Relaxed structures: amorphous SiO2/HfO2 with an oxide layer of 75% Ag and 25% Li

Each slab has the added oxide between SiO2 below and HfO2 above. Learned potentials melted, quenched and relaxed it. DFT then relaxed only its middle, for up to 12 steps.

A slab (Ag6Hf24Li2O100Si24), relaxed in r2SCAN:
156
Lattice="10.5 0 0 0 10.5 0 0 0 28" pbc="T T F"
O 7.506 3.908 5.033
O 5.923 6.235 5.223
O 10.264 2.8 5.31
Si 8.931 3.667 5.819
Si 6.281 4.722 5.794
O 1.143 0.468 5.94
O 2.437 2.69 5.947
O 4.933 3.802 5.866
O 3.517 6.931 5.851
O 5.306 8.948 5.864
O 9.44 5.187 6.129
Si 5.055 7.336 6.088
O 4.754 1.205 6.158
Si 0.943 2.064 6.226
O 1.452 8.335 6.346
Si 3.985 2.627 6.495
O 1.377 5.684 6.671
Si 4.836 10.209 6.823
Si 2.263 7.018 6.855
Si 1.723 9.815 6.925
O 8.547 2.899 7.202
O 6.855 5.044 7.283
Si 10.419 5.594 7.35
O 3.308 9.922 7.25
O 5.298 7.05 7.675
O 0.447 2.175 7.795
O 3.798 2.827 8.099
O 10.167 6.987 8.127
O 5.816 10.239 8.129
Si 6.586 6.3 8.268
O 7.691 7.498 8.333
O 1.031 9.946 8.347
Si 9.658 3 8.38
O 2.628 7.058 8.435
O 10.247 4.505 8.532
Si 9.088 7.517 9.178
O 8.985 2.284 9.634
Si 5.118 10.212 9.625
Si 3.653 2.562 9.697
O 4.032 8.995 9.699
O 6.559 5.637 9.76
Si 2.996 7.764 9.837
O 9.593 8.927 9.776
O 4.519 1.203 9.942
Si 0.604 9.554 9.862
O 2.152 2.304 10.24
O 9.02 6.385 10.336
O 1.611 8.39 10.439
O 4.175 3.851 10.6
O 3.559 6.539 10.726
O 6.179 9.866 10.79
O 0.632 0.31 10.87
Si 7.756 5.541 10.877
Si 8.904 2.62 11.215
O 8.123 4.035 11.31
Si 1.21 1.733 11.457
Si 3.724 5.147 11.545
O 10.436 2.741 11.693
O 8.133 1.458 12.025
O 7.33 6.322 12.194
O 2.368 4.816 12.34
Si 5.558 9.6 12.292
O 5.334 8.007 12.517
O 4.184 10.342 12.538
O 4.926 5.393 12.654
Ag 4.235 2.047 12.78
O 1.942 1.676 12.872
Ag 0.926 6.227 13.009
Si 5.972 6.617 12.998
Si 8.101 0.473 13.323
O 9.337 9.912 13.306
O 6.745 10.059 13.324
O 9.773 7.213 13.902
Ag 2.629 9.06 13.879
Ag 2.418 3.885 14.289
Si 9.676 8.778 14.432
O 6.439 6.661 14.526
O 8.075 1.357 14.657
Ag 2.008 1.093 14.916
O 7.885 4.375 14.991
Li 5.995 4.824 15.049
Li 6.277 8.661 14.985
O 0.585 9.159 15.134
Ag 4.908 0.849 15.222
Hf 8.487 6.238 15.32
O 4.473 9.205 15.267
O 8.394 8.572 15.438
O 5.594 2.766 15.862
Hf 7.688 2.712 16.012
O 2.492 3.957 16.485
O 9.983 5.501 16.541
O 5.777 5.088 16.837
O 2.406 0.266 16.88
O 9.587 2.764 16.887
O 7.765 6.743 17.057
O 6.282 10.105 17.116
Hf 4.104 9.016 17.203
Hf 0.854 9.248 17.221
O 9.472 10.459 17.162
Hf 4.363 3.864 17.318
Hf 0.625 4.015 17.315
O 2.393 8.065 17.309
Hf 7.979 8.869 17.632
O 5.365 7.736 17.836
O 9.95 8.021 17.854
O 7.474 2.137 18.02
O 4.334 2.14 18.36
Hf 9.447 1.325 18.519
Hf 6.029 0.866 18.631
O 0.906 2.34 18.55
Hf 6.196 6.134 18.569
Hf 9.308 6.259 18.631
Hf 2.508 1.144 18.707
O 4.5 4.876 19.019
O 0.485 5.011 18.974
O 4.2 10.2 18.986
O 0.907 10.275 19.036
O 7.845 4.919 19.056
O 7.847 10.364 19.14
O 7.766 7.63 19.215
O 2.544 0.904 20.732
O 6.045 0.908 20.732
O 9.545 0.903 20.733
O 2.543 6.151 20.716
O 6.04 6.155 20.715
O 9.546 6.152 20.719
O 2.544 3.622 20.916
O 6.045 3.626 20.918
O 9.548 3.622 20.914
O 2.543 8.877 20.923
O 6.045 8.88 20.926
O 9.543 8.876 20.923
Hf 0.796 4.738 21.198
Hf 4.294 4.738 21.197
Hf 7.797 4.738 21.195
Hf 0.794 9.99 21.214
Hf 4.294 9.99 21.214
Hf 7.795 9.992 21.216
Hf 2.544 2.154 22.314
Hf 6.046 2.156 22.313
Hf 9.546 2.156 22.313
Hf 2.543 7.397 22.305
Hf 6.043 7.398 22.305
Hf 9.543 7.4 22.306
O 0.797 0.857 22.69
O 4.295 0.856 22.689
O 7.795 0.858 22.691
O 0.794 3.3 22.732
O 4.293 3.299 22.73
O 7.798 3.301 22.728
O 0.797 6.102 22.674
O 4.292 6.101 22.673
O 7.792 6.103 22.669
O 0.792 8.544 22.736
O 4.292 8.542 22.734
O 7.794 8.544 22.738

A slab (Ag6Hf24Li2O100Si24), relaxed in r2SCAN:
156
Lattice="10.5 0 0 0 10.5 0 0 0 28" pbc="T T F"
O 0.204 5.249 5.021
O 2.096 7.242 5.154
O 9.776 2.42 5.276
O 7.091 1.838 5.421
O 10 7.893 5.377
O 7.37 8.236 5.359
O 4.869 7.239 5.49
O 8.949 10.359 5.485
Si 0.604 6.722 5.641
Si 8.625 1.405 5.907
Si 10.411 3.842 5.858
O 4.255 3.054 6.026
Si 3.409 7.758 5.999
Si 8.78 8.806 5.958
O 3.461 9.398 6.023
Si 6.324 7.329 6.212
Si 5.748 2.313 6.309
O 1.421 3.504 6.441
O 7.015 5.874 6.401
O 5.224 0.851 6.83
O 9.135 4.276 6.771
Si 2.862 2.906 6.947
O 2.651 1.291 7.017
Si 3.783 0.12 7.054
O 6.499 3.457 7.181
Si 7.624 4.631 7.225
O 0.657 6.54 7.259
O 3.221 7.095 7.477
O 8.755 1.414 7.551
O 8.639 8.682 7.606
O 6.136 8.044 7.675
Si 1.826 6.92 8.3
O 3.176 3.6 8.406
O 3.758 9.966 8.515
Si 7.291 8.768 8.566
O 7.843 4.937 8.789
O 7.026 10.352 8.813
Si 8.128 1.045 8.997
O 1.631 8.392 9.009
O 2.335 5.915 9.447
O 7.361 2.355 9.567
O 0.688 4.071 9.63
Si 2.304 4.295 9.593
Si 2.712 9.446 9.655
O 7.536 7.786 9.822
O 9.291 0.458 9.94
Si 7.609 3.888 10.035
Ag 4.751 6.572 10.35
O 1.978 0.216 10.355
O 9.83 6.302 10.639
O 8.96 3.845 10.931
O 6.419 4.505 10.916
Si 10.291 4.739 10.862
O 3.546 8.679 10.852
O 2.991 3.948 11.002
Si 8.576 7.329 11.034
O 9.196 8.754 11.455
Si 9.202 10.383 11.485
Si 1.605 0.551 11.919
O 7.657 6.536 12.085
O 0.052 0.373 12.207
O 7.963 0.577 12.188
O 0.715 4.47 12.179
O 1.957 2.046 12.38
Si 2.138 3.648 12.377
Si 6.571 5.309 12.399
O 5.083 5.95 12.524
Si 3.322 8.683 12.516
Ag 6.217 10.038 12.511
O 2.425 10 12.831
O 2.602 7.318 12.981
Ag 7.514 2.417 13.103
O 4.718 8.794 13.295
O 7.004 4.354 13.57
O 2.872 4.123 13.709
Hf 3.675 5.979 14.078
O 10.166 8.45 14.131
Li 1.022 7.263 14.346
O 7.323 8.777 14.375
Si 8.814 8.433 14.988
O 5.055 6.702 15.285
Hf 5.547 8.547 15.29
Ag 0.721 10.181 15.272
O 2.345 6.357 15.503
O 8.609 7.003 15.757
O 4.033 9.677 15.927
Ag 1.783 2.83 15.983
O 9.005 9.683 16.061
Ag 8.01 3.012 17.002
O 1.659 0.856 17.144
O 6.628 4.842 17.233
O 6.514 8.406 17.221
O 1.343 8.294 17.338
O 6.949 0.97 17.397
O 1.435 4.572 17.387
Hf 2.43 6.381 17.508
Hf 7.815 6.452 17.472
Hf 2.908 9.715 17.539
Hf 8.097 9.877 17.788
O 3.775 7.87 18.107
O 9.885 2.663 18.324
O 9.164 5.362 18.318
O 4.562 2.754 18.352
Li 2.964 3.615 18.366
O 3.844 5.296 18.394
O 8.869 7.988 18.444
O 4.405 10.226 18.789
O 9.725 10.298 18.85
Hf 0.629 1.254 18.904
Hf 5.731 1.316 18.938
Hf 0.212 4.428 18.942
Hf 5.591 4.508 18.862
Hf 5.458 8.343 19.029
Hf 0.223 8.362 19.012
O 1.233 6.478 19.319
O 6.501 6.53 19.318
O 1.671 2.908 19.536
O 1.675 9.892 19.452
O 6.839 9.864 19.508
O 6.843 2.947 19.55
O 0.366 1.19 21.115
O 5.615 1.189 21.116
O 0.366 4.689 21.112
O 5.615 4.69 21.118
O 0.364 8.195 21.114
O 5.615 8.188 21.114
O 2.894 1.194 21.309
O 8.144 1.187 21.315
O 2.894 4.693 21.311
O 8.142 4.686 21.311
O 2.893 8.195 21.306
O 8.143 8.191 21.313
Hf 1.78 2.943 21.598
Hf 7.028 2.937 21.601
Hf 1.779 6.444 21.595
Hf 7.029 6.438 21.6
Hf 1.776 9.944 21.596
Hf 7.029 9.939 21.601
Hf 4.363 1.19 22.701
Hf 9.616 1.188 22.703
Hf 4.365 4.691 22.702
Hf 9.616 4.688 22.698
Hf 4.363 8.192 22.698
Hf 9.615 8.191 22.701
O 0.411 2.942 23.071
O 3.218 2.943 23.127
O 5.66 2.939 23.074
O 8.469 2.939 23.128
O 0.412 6.443 23.068
O 3.219 6.444 23.122
O 5.661 6.443 23.074
O 8.471 6.438 23.123
O 0.407 9.944 23.07
O 3.212 9.943 23.125
O 5.654 9.939 23.068
O 8.464 9.94 23.133

A slab (Ag6Hf24Li2O100Si24), relaxed in r2SCAN:
156
Lattice="10.5 0 0 0 10.5 0 0 0 28" pbc="T T F"
O 7.592 0.254 5.212
O 5.003 0.852 5.203
O 8.409 8.034 5.217
O 10.147 10.115 5.438
O 2.281 0.068 5.489
O 7.334 5.437 5.59
O 4.732 4.597 5.652
Si 8.635 9.6 5.74
O 6.743 2.852 5.758
Si 6.46 1.243 5.872
O 2.041 4.934 5.926
Si 3.574 0.929 6.001
O 3.147 2.494 5.956
O 9.927 5.965 6.023
Si 8.407 6.592 6.048
Si 6.264 4.363 6.208
Si 3.355 4.049 6.341
Si 0.918 10.482 6.387
Si 0.693 5.272 6.793
O 0.814 1.424 7.109
O 8.428 9.501 7.349
O 3.861 0.274 7.476
O 6.341 0.931 7.465
O 0.218 3.897 7.458
O 7.872 6.981 7.54
O 0.94 9.397 7.591
O 5.873 8.886 7.656
O 6.105 4.55 7.839
O 3.555 4.084 7.966
O 1.153 6.205 8.021
Si 7.405 8.448 8.045
Si 5.293 10.36 8.117
Si 0.314 2.493 8.199
O 9.287 2.164 8.592
Si 4.897 4.13 8.88
Si 0.653 9.446 9.212
O 1.156 2.432 9.588
Si 0.767 6.456 9.581
O 7.74 8.523 9.596
O 0.206 7.98 9.66
O 5.297 10.292 9.744
O 9.96 10.439 9.697
O 4.98 2.821 9.833
Si 9.028 1.254 9.871
O 7.495 0.949 9.996
O 4.903 5.322 10.001
O 9.901 5.634 10.075
O 1.951 9.841 10.114
O 2.023 6.175 10.493
Si 6.366 0.279 10.888
O 7.414 5.214 10.954
O 3.303 1.283 11.058
O 9.483 2.2 11.116
Si 0.593 2.366 11.135
O 6.01 7.416 11.136
Si 7.394 8.237 11.119
Si 5.912 5.808 11.151
Si 4.522 2.262 11.314
Si 8.898 5.763 11.328
Si 2.271 0.139 11.504
Li 2.685 4.899 11.641
O 1.101 3.729 11.792
O 8.611 7.366 11.789
O 7.057 9.636 11.827
O 5.695 1.317 11.888
O 1.014 1.049 11.97
Ag 2.367 7.658 12.039
O 4.119 3.417 12.384
O 5.278 5.584 12.641
O 9.537 5.136 12.664
O 2.622 9.673 12.747
Si 0.527 4.59 13.084
O 1.612 5.74 13.238
O 6.617 3.45 13.266
Ag 10.251 7.89 13.406
Si 5.213 4.11 13.487
Ag 4.739 7.34 13.764
O 0.439 3.559 14.285
O 3.047 1.264 14.611
Hf 2.411 9.886 14.933
Ag 7.567 2.943 14.965
O 4.653 4.395 14.957
Ag 2.55 6.248 15.13
O 4.129 8.714 15.138
O 0.759 8.604 15.154
Hf 1.657 2.484 15.417
O 0.74 0.729 15.723
Ag 4.972 1.297 16.021
O 8.358 2.578 16.796
O 2.96 3.198 16.786
O 0.995 6.355 16.845
O 8.833 6.638 16.804
Hf 10.269 7.991 16.878
O 2.982 9.899 16.882
O 0.467 2.969 17.033
O 3.868 6.474 17.048
O 9.018 9.822 16.989
Hf 4.63 4.426 17.121
Hf 9.809 1.233 17.203
Hf 4.621 8.529 17.201
O 5.906 10.143 17.314
Li 10.277 4.838 17.457
O 6.468 5.011 17.712
O 5.553 2.719 17.754
O 6.333 7.877 18.141
Hf 7.35 3.109 18.44
Hf 7.724 6.42 18.428
O 0.991 8.346 18.423
Hf 7.516 9.716 18.418
Hf 2.195 6.406 18.452
Hf 1.927 2.999 18.579
O 0.687 1.059 18.66
Hf 2.099 10.117 18.651
O 8.371 1.163 18.883
O 3.584 4.642 18.907
O 1.086 4.773 18.877
O 3.531 8.328 18.94
O 3.262 1.248 19.032
O 8.675 4.642 18.988
O 8.772 8.169 19.004
O 2.278 2.942 20.623
O 7.527 2.945 20.634
O 2.276 6.446 20.628
O 7.523 6.448 20.64
O 2.274 9.937 20.623
O 7.521 9.941 20.636
O 4.807 2.941 20.825
O 10.054 2.943 20.829
O 4.806 6.441 20.822
O 10.052 6.443 20.828
O 4.803 9.939 20.83
O 10.05 9.938 20.832
Hf 3.693 1.19 21.107
Hf 8.942 1.191 21.118
Hf 3.692 4.69 21.106
Hf 8.939 4.691 21.121
Hf 3.689 8.189 21.109
Hf 8.936 8.191 21.123
Hf 1.032 2.939 22.212
Hf 6.277 2.94 22.218
Hf 1.026 6.44 22.214
Hf 6.271 6.44 22.221
Hf 1.03 9.937 22.213
Hf 6.275 9.939 22.221
O 2.325 1.187 22.577
O 5.13 1.192 22.641
O 7.572 1.192 22.589
O 10.385 1.191 22.641
O 2.325 4.686 22.581
O 5.128 4.693 22.638
O 7.571 4.688 22.596
O 10.384 4.693 22.643
O 2.325 8.193 22.587
O 5.128 8.187 22.641
O 7.571 8.195 22.601
O 10.383 8.188 22.645

A slab (Ag6Hf24Li2O100Si24), relaxed in r2SCAN:
156
Lattice="10.5 0 0 0 10.5 0 0 0 28" pbc="T T F"
O 1.678 7.81 5.12
O 2.26 10.498 5.353
O 1.025 2.388 5.563
O 1.518 5.007 5.618
O 9.948 6.637 5.586
O 4.038 8.484 5.772
O 7.526 5.428 5.891
Si 1.042 6.544 5.902
Si 2.509 8.99 5.878
Si 2.102 1.363 6.228
O 3.497 2.172 6.218
O 5.747 3.474 6.293
Si 0.705 3.779 6.338
O 9.637 4.157 6.311
O 5.216 6.1 6.253
O 5.687 0.768 6.378
Si 9.001 5.64 6.44
Si 6.244 4.941 6.739
Si 4.978 2.168 6.833
Si 4.938 7.596 6.781
O 6.199 8.6 7.053
O 2.074 9.091 7.431
O 1.365 6.654 7.501
Si 6.011 10.142 7.52
O 1.629 1.094 7.777
O 0.963 3.523 7.94
O 8.922 6.267 7.932
O 4.189 7.248 8.149
O 7.383 0.137 8.187
O 9.574 1.588 8.236
O 6.573 4.87 8.346
Si 1.471 7.997 8.426
O 4.911 2.234 8.476
O 4.709 10.22 8.545
Si 0.591 2.062 8.58
O 10.448 8.305 8.853
Si 8.236 1.189 9.055
O 7.403 2.546 9.152
Si 9.257 7.201 9.213
Si 4.725 1.009 9.555
Si 7.087 4.028 9.646
Si 3.963 7.379 9.729
O 7.852 7.811 9.775
O 2.403 7.87 9.761
O 0.75 1.918 10.148
O 8.475 4.503 10.32
O 5.185 8.303 10.293
O 10.034 6.472 10.422
O 3.435 1.14 10.457
O 8.431 0.554 10.556
O 5.918 0.846 10.642
O 4.087 5.995 10.555
O 5.933 4.111 10.77
Ag 10.423 9.99 10.758
Si 6.655 7.939 10.901
O 0.553 4.236 11.22
Si 9.686 5.103 11.202
Si 5.246 5.372 11.543
Si 7.119 0.318 11.573
Si 0.672 2.659 11.611
O 6.425 6.538 11.687
O 7.056 9.209 11.831
O 1.871 10.084 11.77
Si 2.836 0.846 11.944
O 2.129 2.311 12.281
O 9.966 2.148 12.483
O 9.289 5.375 12.72
O 4.604 4.902 12.921
O 7.188 1.067 12.967
Ag 0.898 8.802 13.061
O 3.826 0.511 13.176
Ag 2.566 5.295 13.422
O 9.634 7.814 13.566
Ag 4.595 2.805 13.742
Si 9.72 6.285 13.995
Ag 0.307 1.07 14.093
O 7.871 3.328 14.29
Si 7.375 1.848 14.423
Ag 8.796 9.498 14.408
O 0.742 5.853 14.48
Li 9.516 3.798 14.95
Hf 3.346 9.889 14.874
Li 7.028 4.784 14.975
O 8.646 5.893 15.135
O 2.615 8.04 15.094
O 8.484 0.93 15.265
O 5.989 1.793 15.28
O 1.885 0.699 15.423
O 5.138 9.877 15.427
Hf 1.832 6.566 16.2
O 3.05 5.082 16.659
O 10.236 4.27 16.765
O 7.054 4.735 16.915
O 10.458 9.734 16.948
Hf 5.519 0.659 16.965
O 10.48 6.953 16.963
O 7.098 9.696 17
Hf 8.831 5.675 17.171
O 3.451 10.31 17.158
Hf 8.725 0.435 17.276
Hf 1.513 0.672 17.387
O 4.876 2.543 17.746
O 7.288 1.703 17.837
O 10.201 1.648 17.9
O 2.051 2.476 18.035
O 2.07 7.647 17.967
O 5.158 7.603 18.225
Hf 3.458 3.974 18.253
Hf 6.677 3.549 18.416
O 8.504 7.314 18.397
Hf 10.496 8.403 18.424
Hf 0.203 3.491 18.507
Hf 3.617 8.776 18.546
Hf 6.873 8.509 18.575
O 8.757 4.448 18.936
O 1.679 4.793 19.038
O 5.172 4.755 19.05
O 8.79 9.814 19.005
O 1.633 9.918 19.009
O 5.328 10.082 18.966
O 3.471 3.497 20.639
O 6.973 3.498 20.641
O 10.473 3.499 20.642
O 3.473 8.748 20.628
O 6.97 8.75 20.629
O 10.473 8.753 20.627
O 3.472 0.774 20.823
O 6.972 0.774 20.826
O 10.472 0.779 20.824
O 3.473 6.021 20.834
O 6.973 6.022 20.832
O 10.473 6.024 20.823
Hf 1.722 4.907 21.123
Hf 5.222 4.908 21.124
Hf 8.723 4.907 21.124
Hf 1.721 10.159 21.11
Hf 5.221 10.158 21.109
Hf 8.722 10.161 21.109
Hf 3.472 2.24 22.219
Hf 6.972 2.24 22.221
Hf 10.473 2.24 22.222
Hf 3.473 7.496 22.215
Hf 6.973 7.497 22.215
Hf 10.473 7.495 22.209
O 1.722 1.091 22.641
O 5.221 1.091 22.639
O 8.722 1.091 22.643
O 1.723 3.533 22.595
O 5.221 3.533 22.593
O 8.721 3.533 22.597
O 1.718 6.346 22.645
O 5.223 6.346 22.647
O 8.726 6.347 22.644
O 1.721 8.786 22.581
O 5.22 8.787 22.582
O 8.719 8.786 22.578

A slab (Ag6Hf24Li2O100Si24), relaxed in r2SCAN:
156
Lattice="10.5 0 0 0 10.5 0 0 0 28" pbc="T T F"
O 0.426 2.668 5.048
O 5.72 2.302 5.113
O 3.056 2.138 5.17
O 8.345 2.953 5.201
O 6.562 4.777 5.679
Si 6.883 3.196 5.808
Si 9.728 3.36 5.909
Si 4.426 1.811 5.961
Si 1.737 2.535 6.004
O 10.031 4.957 6.034
O 4.343 6.039 6.003
O 3.531 8.483 6.082
O 1.696 6.511 6.182
O 4.562 0.267 6.338
Si 3.181 6.99 6.583
Si 5.746 5.693 6.728
O 1.871 3.975 6.772
Si 0.891 5.282 6.874
O 1.403 1.349 7.08
O 6.633 6.939 7.216
Si 4.098 9.515 7.204
O 4.299 2.592 7.384
O 6.863 2.815 7.403
O 9.836 2.84 7.463
O 9.449 0.381 7.938
Si 0.095 1.511 8.036
O 5.412 4.876 8.089
O 5.341 8.984 8.093
Si 5.512 3.273 8.203
O 3.284 7.019 8.218
O 7.892 8.933 8.265
O 0.522 5.616 8.412
Si 6.588 8.017 8.42
O 2.936 9.624 8.356
Si 8.54 10.162 9.032
Si 2.848 8.233 9.275
O 0.374 1.693 9.596
O 5.661 2.651 9.642
O 7.473 0.664 9.791
O 1.485 7.574 9.842
Si 0.998 6.02 9.904
O 6.555 7.702 10.045
O 9.602 9.48 10.06
Si 6.153 1.358 10.473
O 4.96 0.284 10.57
O 2.028 4.977 10.658
O 10.133 6.096 10.742
O 3.62 8.629 10.653
O 2.228 0.335 10.751
Si 0.948 1.257 11.028
Si 3.625 10.155 11.237
Si 6.955 7.954 11.631
O 1.284 2.647 11.745
O 3.865 3.157 11.664
Si 9.505 9.543 11.661
Si 2.402 3.843 11.799
O 6.328 2.042 11.942
O 7.884 9.369 11.928
O 10.322 0.445 11.975
O 8.036 6.767 12.003
O 5.904 4.775 12.139
Si 9.661 6.716 12.141
Li 7.656 4.798 12.437
O 10.207 8.261 12.401
Si 5.317 3.346 12.462
O 5.819 8.02 12.739
O 3.607 10.361 12.824
O 2.322 4.382 13.322
O 10.014 5.704 13.291
Ag 6.688 0.489 13.768
Ag 5.48 6.249 13.988
O 5.239 3.052 14.051
O 7.908 3.903 14.108
Si 3.107 0.378 14.307
Ag 10.051 1.319 14.311
O 2.457 1.88 14.348
O 0.314 3.31 14.649
Si 1.96 3.415 14.602
Ag 7.317 8.328 14.803
O 1.946 9.82 14.774
O 9.245 9.912 14.949
O 4.562 0.487 15.044
Hf 9.432 4.78 14.954
Ag 3.812 8.095 15.094
O 1.71 7.027 15.325
Hf 0.359 8.552 15.467
Hf 6.456 3.515 15.584
O 9.342 7.002 15.568
O 7.336 1.566 15.887
O 2.46 4.162 15.937
O 5.316 5.232 15.91
O 7.961 4.682 16.518
Hf 5.486 0.519 16.848
Hf 8.876 0.52 16.839
O 10.481 4.871 16.897
Hf 1.867 5.825 16.914
O 4.134 9.475 16.936
O 7.165 9.812 17.012
O 0.109 9.856 16.99
O 5.297 2.474 17.172
O 7.066 7.115 17.335
Hf 8.926 6.274 17.525
O 0.49 7.329 17.607
O 9.783 2.101 17.702
Hf 5.318 6.129 17.709
O 3.394 6.889 17.761
Hf 10.498 3.69 18.621
Hf 7.109 8.702 18.728
Hf 3.744 8.786 18.694
Ag 6.692 2.826 18.815
Hf 0.053 8.921 18.757
Li 3.681 3.737 18.947
O 1.803 4.624 18.854
O 8.871 7.685 18.991
O 5.394 10.237 19.034
O 8.869 10.207 18.99
O 5.297 4.832 19.1
O 9.043 4.91 19.125
O 5.406 7.669 19.109
O 1.924 9.689 19.147
O 0.142 3.655 20.808
O 3.645 3.655 20.804
O 7.152 3.653 20.808
O 0.142 8.906 20.797
O 3.644 8.907 20.798
O 7.148 8.902 20.799
O 0.142 0.933 20.991
O 3.646 0.933 20.993
O 7.145 0.93 20.989
O 0.14 6.18 20.999
O 3.642 6.18 21.001
O 7.145 6.179 21
Hf 1.89 5.066 21.29
Hf 5.393 5.068 21.291
Hf 8.892 5.062 21.294
Hf 1.892 10.319 21.278
Hf 5.394 10.316 21.281
Hf 8.893 10.313 21.277
Hf 0.142 2.398 22.387
Hf 3.645 2.402 22.386
Hf 7.146 2.395 22.387
Hf 0.141 7.654 22.383
Hf 3.641 7.655 22.384
Hf 7.144 7.652 22.386
O 1.89 8.946 22.75
O 8.892 1.247 22.807
O 1.893 1.252 22.806
O 5.398 1.251 22.809
O 1.895 3.693 22.761
O 5.392 3.694 22.761
O 8.894 3.69 22.769
O 1.89 6.505 22.814
O 5.393 6.507 22.813
O 8.891 6.503 22.817
O 5.389 8.948 22.756
O 8.893 8.945 22.755

A slab (Ag6Hf24Li2O100Si24), relaxed in r2SCAN:
156
Lattice="10.5 0 0 0 10.5 0 0 0 28" pbc="T T F"
O 8.34 2.939 5.138
O 9.342 5.638 5.378
O 2.795 9.296 5.569
O 4.373 0.968 5.726
O 0.444 3.66 5.737
O 0.24 7.899 5.702
Si 9.357 4.074 5.824
O 2.63 5.498 5.843
O 7.881 7.636 6.099
O 5.598 9.187 6.149
Si 9.432 7.019 6.245
O 2.979 3.093 6.343
O 5.832 3.13 6.267
Si 4.148 9.952 6.274
O 5.072 6.774 6.436
Si 1.552 8.604 6.441
Si 7.42 2.819 6.547
Si 1.805 4.212 6.468
Si 4.413 2.364 6.575
Si 6.339 7.835 6.713
Si 3.541 6.37 6.891
O 8.438 3.956 7.223
O 2.469 7.542 7.306
O 0.802 9.751 7.305
O 7.462 1.465 7.48
O 9.897 6.681 7.786
O 1.189 4.68 7.925
O 3.784 10.035 7.866
O 4.423 2.023 8.163
O 3.766 5.393 8.166
O 6.7 7.83 8.29
Si 0.62 0.262 8.544
O 9.77 1.144 8.531
O 1.883 1.278 8.545
Si 3.447 0.871 8.728
Si 0.252 5.694 8.786
Si 8.202 1.289 8.934
Ag 6.25 10.361 9.114
O 1.59 6.351 9.638
Si 3.234 5.897 9.651
O 9.641 5.135 9.822
O 4.392 7.06 9.829
Si 5.991 7.39 9.779
Ag 8.631 9.356 9.952
O 0.768 9.954 9.961
O 7.007 6.188 10.099
O 3.994 0.53 10.174
O 8.175 2.223 10.295
Si 8.535 6.035 10.715
O 3.36 4.773 10.776
O 6.024 8.635 10.842
O 9.28 7.429 10.901
Li 0.677 7.326 11.055
Si 1.231 9.901 11.568
Si 3.728 0.981 11.726
O 7.107 0.334 11.825
O 2.158 0.703 11.947
Si 7.866 1.769 11.861
O 4.126 2.518 11.893
O 1.856 8.472 11.866
O 8.15 5.182 12.048
Si 6.039 9.651 12.14
Si 3.927 4.132 12.187
O 5.386 4.867 12.413
O 10.392 10.083 12.434
O 6.911 2.873 12.505
O 4.649 10.405 12.492
Si 6.905 4.454 12.823
O 9.111 1.674 12.894
O 2.913 4.322 13.395
O 6.48 8.761 13.376
Si 9.767 0.379 13.711
Ag 0.973 7.805 13.73
Ag 1.045 3.088 14.222
O 8.643 9.876 14.252
O 7.238 4.742 14.382
Si 7.211 9.334 14.737
O 0.245 0.869 14.877
Ag 3.642 3.439 15.192
O 9.788 4.391 15.165
O 10.133 7.303 15.218
O 6.405 0.034 15.396
Hf 8.511 6.177 15.453
Ag 8.185 3.252 15.603
O 7.248 7.981 15.639
O 4.12 2.156 16.782
O 6.73 2.503 16.805
O 6.987 5.793 16.85
O 1.661 9.367 16.806
O 9.366 2.369 16.917
O 1.417 2.466 16.891
O 1.506 5.857 16.919
O 4.318 6.02 16.878
O 4.65 9.305 17.009
O 9.611 9.432 16.96
Hf 0.469 0.565 17.083
Hf 5.553 0.756 17.079
O 9.482 5.947 17.195
Hf 5.617 7.452 17.205
Hf 0.467 7.681 17.215
Hf 0.385 4.192 17.295
Li 5.698 4.196 17.531
O 7.139 0.466 18.361
Hf 3.064 5.83 18.437
Hf 3.099 9.385 18.423
Hf 2.997 2.434 18.474
Hf 8.107 2.362 18.544
O 7.183 7.742 18.52
O 1.922 0.61 18.568
Hf 8.08 5.768 18.622
O 1.996 7.656 18.631
Hf 8.445 9.374 18.553
O 1.825 4.14 18.729
O 4.449 0.67 18.903
O 9.702 0.689 18.881
O 4.321 4.098 18.922
O 7.113 4.069 18.88
O 9.632 4.083 18.911
O 4.509 7.57 18.948
O 9.785 7.743 18.952
O 3.305 2.386 20.604
O 8.557 2.386 20.594
O 3.307 5.885 20.605
O 8.558 5.885 20.594
O 3.305 9.388 20.605
O 8.556 9.387 20.595
O 0.584 2.383 20.794
O 5.831 2.381 20.799
O 0.585 5.883 20.793
O 5.831 5.881 20.798
O 0.583 9.381 20.796
O 5.831 9.382 20.799
Hf 4.718 0.632 21.091
Hf 9.97 0.632 21.079
Hf 4.718 4.131 21.091
Hf 9.97 4.132 21.079
Hf 4.719 7.631 21.09
Hf 9.971 7.631 21.079
Hf 2.053 2.381 22.187
Hf 7.307 2.381 22.181
Hf 2.053 5.881 22.186
Hf 7.307 5.88 22.18
Hf 2.053 9.381 22.187
Hf 7.307 9.38 22.181
O 8.6 4.133 22.549
O 8.599 7.633 22.549
O 0.907 0.632 22.607
O 3.348 0.635 22.564
O 6.16 0.631 22.612
O 8.6 0.634 22.551
O 0.906 4.133 22.608
O 3.347 4.132 22.562
O 6.16 4.131 22.612
O 0.906 7.63 22.609
O 3.348 7.634 22.561
O 6.16 7.63 22.612
